Relaxed structures: P63/mmc LiNbO2(0001) on Fd-3m ZnGa2O4(111)

8 cells of LiNbO2(0001) on 2 of ZnGa2O4(111), with [11-20] along [1-10]; the film is strained by +1.6% and +1.6% in the plane and −0.4% along its normal. The learned potential PET-MAD placed the film on the substrate, for up to three pairs of terminations. DFT then relaxed up to 6 Å on each side of the interface, with the rest of the substrate held and the rest of the film rigid, and the same atoms of each slab alone.

The interface (32 Ga, 32 Li, 32 Nb, 128 O and 16 Zn atoms), relaxed in r2SCAN+rVV10:
240
Lattice="-2.9424 5.0964 0 -8.8272 -5.0964 0 0 0 53.76" pbc="T T F"
Ga -5.886 3.393 7.232
Zn -5.973 -3.449 7.933
Zn -2.861 1.744 7.966
O -2.982 -0.127 8.077
O -7.248 2.604 8.094
O -4.54 2.577 8.085
O -10.18 -2.481 8.295
O -7.443 -2.467 8.252
O -8.798 -0.116 8.253
O -5.845 0.022 8.401
O -0.044 -0.025 8.385
Ga -8.789 -3.37 9.244
Ga -7.383 -0.867 9.225
Ga -10.254 -0.83 9.242
Ga -4.491 -0.826 9.429
Ga -5.906 1.618 9.429
Ga -4.317 4.302 9.457
O -2.935 -1.694 10.276
O -8.808 -1.688 10.382
O -7.503 -4.332 10.521
O -4.504 0.796 10.536
O -5.855 -1.556 10.558
O -7.217 0.804 10.56
O -1.366 0.766 10.56
O -2.961 3.531 10.562
Zn -5.932 -3.425 11.187
Zn -2.898 1.725 11.223
Ga -8.792 -5.076 11.764
Ga -5.921 -0.02 11.79
Zn -8.835 -1.703 12.311
Zn -2.934 -1.694 12.369
O -8.827 -3.553 13.04
O -10.433 -0.772 13.04
O -7.222 -0.772 13.04
O -4.548 -0.772 13.04
O -1.337 -0.772 13.04
O -5.885 1.544 13.04
O -5.885 -3.398 13.149
O -2.942 1.699 13.149
Ga -7.356 -4.247 14.186
Ga -5.885 -1.699 14.186
Ga -7.356 0.849 14.186
Ga -4.414 0.849 14.186
Ga -1.471 0.849 14.186
Ga -2.942 3.398 14.186
O -5.885 0 15.223
O 0 0 15.223
O -7.222 -2.626 15.332
O -4.548 -2.626 15.332
O -8.827 0.155 15.332
O -2.942 0.155 15.332
O -4.279 2.471 15.332
O -1.606 2.471 15.332
Zn -8.827 -1.699 15.988
Zn -2.942 -1.699 15.988
Ga -5.885 -3.398 16.588
Ga -2.942 1.699 16.588
Zn -5.885 0 17.189
Zn 0 0 17.189
O -7.222 -4.169 17.845
O -5.885 -1.854 17.845
O -7.49 0.927 17.845
O -4.279 0.927 17.845
O -1.605 0.927 17.845
O -2.942 3.243 17.845
O -8.827 -1.699 17.954
O -2.942 -1.699 17.954
Ga -7.356 -2.548 18.991
Ga -4.414 -2.548 18.991
Ga -8.827 0 18.991
Ga -2.942 0 18.991
Ga -4.414 2.548 18.991
Ga -1.471 2.548 18.991
O -5.885 -3.398 20.028
O -2.942 1.699 20.028
O -8.827 -3.243 20.137
O -10.164 -0.927 20.137
O -7.49 -0.927 20.137
O -4.279 -0.927 20.137
O -1.605 -0.927 20.137
O -5.885 1.854 20.137
Zn -5.883 0.002 20.786
Zn -2.944 5.092 20.754
Ga -8.828 -1.694 21.374
Ga -2.939 -1.696 21.386
Zn -8.824 1.668 21.973
Zn -2.949 1.7 21.979
O -10.146 -2.492 22.602
O -7.474 -2.489 22.642
O -4.566 2.606 22.627
O -4.306 -2.48 22.659
O -8.826 -0.174 22.664
O -2.941 -0.151 22.651
O -2.926 5.055 22.734
O -5.897 -0.002 22.799
Ga -8.834 -3.468 23.677
Ga -10.327 -0.904 23.802
Ga -7.377 -0.879 23.783
Ga -4.392 -0.841 23.779
Ga -5.884 1.715 23.78
Ga -4.397 4.227 23.83
O -8.809 -1.756 24.814
O -2.96 -1.707 24.778
O -2.94 3.432 24.842
O -1.275 0.777 24.939
O -5.888 -1.498 25.002
O -10.361 0.733 24.993
O -7.236 0.75 25.025
O -4.565 0.768 25.006
Zn -5.875 -3.322 25.515
Zn -2.885 1.65 25.538
Li -8.666 -3.207 25.972
Li -9.23 -0.613 26.199
Ga -5.882 0.022 26.186
Li -3.158 4.692 26.174
Li -5.898 3.387 26.548
O -4.527 -0.857 27.565
O -7.4 -0.844 27.595
O -8.906 1.65 27.601
O -5.949 1.611 27.565
O -2.996 1.664 27.617
O -4.475 4.203 27.633
O -8.901 -3.457 27.702
O -10.382 -0.875 27.661
Nb -7.425 -2.583 28.898
Nb -4.5 -2.593 28.876
Nb -8.9 -0.029 28.919
Nb -3.007 -0.029 28.891
Nb -0.074 -0.041 28.946
Nb -4.47 2.505 28.893
Nb -1.541 2.513 28.914
Nb -5.958 -0.037 28.956
O -8.894 -3.427 30.24
O -5.948 -3.421 30.216
O -10.367 -0.89 30.241
O -7.425 -0.887 30.23
O -4.474 -0.898 30.208
O -5.961 1.674 30.211
O -3.018 1.655 30.217
O -4.499 4.197 30.223
Li -7.434 -4.284 31.491
Li -5.954 -1.751 31.491
Li -8.901 -1.744 31.486
Li -3.01 -1.738 31.471
Li -7.432 0.82 31.495
Li -4.468 0.817 31.491
Li -1.543 0.81 31.489
Li -3.012 3.356 31.49
O -7.426 -2.587 32.764
O -4.484 -2.587 32.764
O -8.897 -0.039 32.764
O -5.955 -0.039 32.764
O -3.012 -0.039 32.764
O -0.07 -0.039 32.764
O -4.484 2.509 32.764
O -1.541 2.509 32.764
Nb -8.897 -3.437 34.079
Nb -5.955 -3.437 34.079
Nb -10.369 -0.888 34.079
Nb -7.426 -0.888 34.079
Nb -4.484 -0.888 34.079
Nb -1.541 -0.888 34.079
Nb -5.955 1.66 34.079
Nb -3.013 1.66 34.079
O -7.426 -2.588 35.394
O -4.484 -2.588 35.394
O -8.897 -0.039 35.394
O -5.955 -0.039 35.394
O -3.013 -0.039 35.394
O -0.07 -0.039 35.394
O -4.484 2.509 35.394
O -1.541 2.509 35.394
Li -7.426 -4.286 36.66
Li -8.897 -1.738 36.66
Li -5.955 -1.738 36.66
Li -3.013 -1.738 36.66
Li -7.426 0.81 36.66
Li -4.484 0.81 36.66
Li -1.541 0.81 36.66
Li -3.013 3.358 36.66
O -8.897 -3.437 37.925
O -5.955 -3.437 37.925
O -10.369 -0.889 37.925
O -7.426 -0.889 37.925
O -4.484 -0.888 37.925
O -1.541 -0.889 37.925
O -5.955 1.66 37.925
O -3.013 1.66 37.925
Nb -7.426 -2.587 39.24
Nb -4.484 -2.587 39.24
Nb -8.898 -0.039 39.24
Nb -5.955 -0.039 39.24
Nb -3.013 -0.039 39.24
Nb -0.07 -0.039 39.24
Nb -4.484 2.509 39.24
Nb -1.542 2.509 39.24
O -8.897 -3.437 40.555
O -5.955 -3.437 40.555
O -10.368 -0.889 40.555
O -7.426 -0.889 40.555
O -4.484 -0.889 40.555
O -1.541 -0.889 40.555
O -5.955 1.659 40.555
O -3.012 1.659 40.555
Li -7.439 -4.289 41.814
Li -8.891 -1.747 41.822
Li -5.967 -1.74 41.814
Li -7.42 0.801 41.822
Li -4.496 0.808 41.814
Li -1.535 0.801 41.822
Li -5.949 3.349 41.822
Li -3.025 3.356 41.814
O -8.885 -0.05 43.049
O -3 -0.05 43.049
O -7.413 2.498 43.049
O -1.529 2.498 43.049
O -7.444 -2.581 43.088
O -5.972 -0.032 43.088
O -0.088 -0.032 43.088
O -4.501 2.516 43.088
Nb -8.912 -3.431 44.417
Nb -10.358 -0.898 44.35
Nb -7.441 -0.882 44.417
Nb -4.474 -0.898 44.35
Nb -1.556 -0.882 44.417
Nb -8.887 1.65 44.35
Nb -5.97 1.666 44.417
Nb -3.003 1.65 44.35
O -7.396 -2.608 45.733
O -4.511 -2.575 45.653
O -5.925 -0.06 45.733
O -8.925 -0.027 45.653
O -3.04 -0.027 45.653
O -4.453 2.488 45.733
O -1.569 2.521 45.653
O -2.982 5.036 45.733
Li -5.915 -1.766 46.55
Li -10.329 0.782 46.55
Li -4.444 0.783 46.55
Li -2.973 3.331 46.55

The strained slab of P63/mmc LiNbO2(0001) alone (32 Li, 32 Nb and 64 O atoms), relaxed in r2SCAN+rVV10:
128
Lattice="-2.9424 5.0964 0 -8.8272 -5.0964 0 0 0 33.6" pbc="T T F"
Li -8.921 -1.735 6.849
Li -3.036 -1.734 6.849
Li -7.45 0.814 6.849
Li -1.565 0.814 6.849
O -8.936 -3.425 7.705
O -7.464 -0.877 7.705
O -1.58 -0.877 7.705
O -5.993 1.672 7.705
O -10.329 -0.922 7.783
O -4.444 -0.922 7.783
O -8.858 1.627 7.783
O -2.973 1.627 7.783
Nb -7.409 -2.607 9.02
Nb -5.938 -0.059 9.02
Nb -4.467 2.489 9.02
Nb -2.995 5.037 9.02
Nb -8.901 -0.047 9.079
Nb -3.016 -0.047 9.079
Nb -7.43 2.501 9.079
Nb -1.545 2.501 9.079
O -8.879 -3.458 10.348
O -7.408 -0.909 10.348
O -5.937 1.639 10.348
O -4.465 4.187 10.348
O -10.375 -0.895 10.376
O -4.49 -0.895 10.376
O -8.904 1.653 10.376
O -3.019 1.653 10.376
Li -8.882 -1.757 11.634
Li -5.959 -1.746 11.63
Li -10.373 0.802 11.63
Li -7.411 0.791 11.634
Li -4.488 0.802 11.63
Li -1.526 0.791 11.634
Li -5.94 3.339 11.634
Li -3.017 3.35 11.63
O -7.421 -2.601 12.905
O -8.893 -0.053 12.905
O -5.95 -0.053 12.905
O -3.008 -0.053 12.905
O -7.421 2.495 12.905
O -4.479 2.495 12.905
O -1.536 2.495 12.905
O -3.008 5.043 12.905
Nb -8.893 -3.45 14.22
Nb -10.364 -0.902 14.22
Nb -7.421 -0.902 14.22
Nb -4.479 -0.902 14.22
Nb -8.893 1.646 14.22
Nb -5.95 1.646 14.22
Nb -3.008 1.646 14.22
Nb -4.479 4.194 14.22
O -7.421 -2.601 15.535
O -8.893 -0.053 15.535
O -5.95 -0.053 15.535
O -3.008 -0.053 15.535
O -7.421 2.495 15.535
O -4.479 2.495 15.535
O -1.537 2.495 15.535
O -3.008 5.043 15.535
Li -8.893 -1.752 16.8
Li -5.95 -1.752 16.8
Li -10.364 0.797 16.8
Li -7.421 0.796 16.8
Li -4.479 0.797 16.8
Li -1.537 0.797 16.8
Li -5.95 3.345 16.8
Li -3.008 3.345 16.8
O -8.893 -3.45 18.066
O -10.364 -0.902 18.066
O -7.421 -0.902 18.066
O -4.479 -0.902 18.066
O -8.893 1.646 18.066
O -5.95 1.646 18.066
O -3.008 1.646 18.066
O -4.479 4.194 18.066
Nb -7.422 -2.601 19.381
Nb -8.893 -0.053 19.381
Nb -5.95 -0.053 19.381
Nb -3.008 -0.053 19.381
Nb -7.422 2.495 19.381
Nb -4.479 2.495 19.381
Nb -1.537 2.495 19.381
Nb -3.008 5.043 19.381
O -8.893 -3.45 20.696
O -10.364 -0.902 20.696
O -7.421 -0.902 20.696
O -4.479 -0.902 20.696
O -8.893 1.646 20.696
O -5.95 1.646 20.696
O -3.008 1.646 20.696
O -4.479 4.194 20.696
Li -8.887 -1.761 21.962
Li -5.963 -1.754 21.955
Li -10.376 0.794 21.955
Li -7.415 0.787 21.962
Li -4.491 0.794 21.955
Li -1.531 0.787 21.962
Li -5.944 3.336 21.962
Li -3.02 3.342 21.955
O -7.439 -2.594 23.229
O -8.88 -0.064 23.19
O -2.995 -0.064 23.19
O -5.968 -0.046 23.229
O -0.083 -0.046 23.229
O -7.409 2.484 23.19
O -4.496 2.502 23.229
O -1.524 2.485 23.19
Nb -10.354 -0.912 24.491
Nb -4.469 -0.912 24.491
Nb -8.883 1.636 24.491
Nb -2.998 1.637 24.491
Nb -8.908 -3.444 24.558
Nb -7.436 -0.896 24.558
Nb -1.552 -0.896 24.558
Nb -5.965 1.652 24.558
O -4.506 -2.589 25.794
O -8.92 -0.041 25.794
O -3.035 -0.041 25.794
O -1.564 2.507 25.794
O -7.391 -2.622 25.874
O -5.92 -0.074 25.874
O -4.449 2.474 25.874
O -2.977 5.023 25.874
Li -5.911 -1.779 26.691
Li -10.324 0.769 26.691
Li -4.44 0.769 26.691
Li -2.968 3.317 26.691
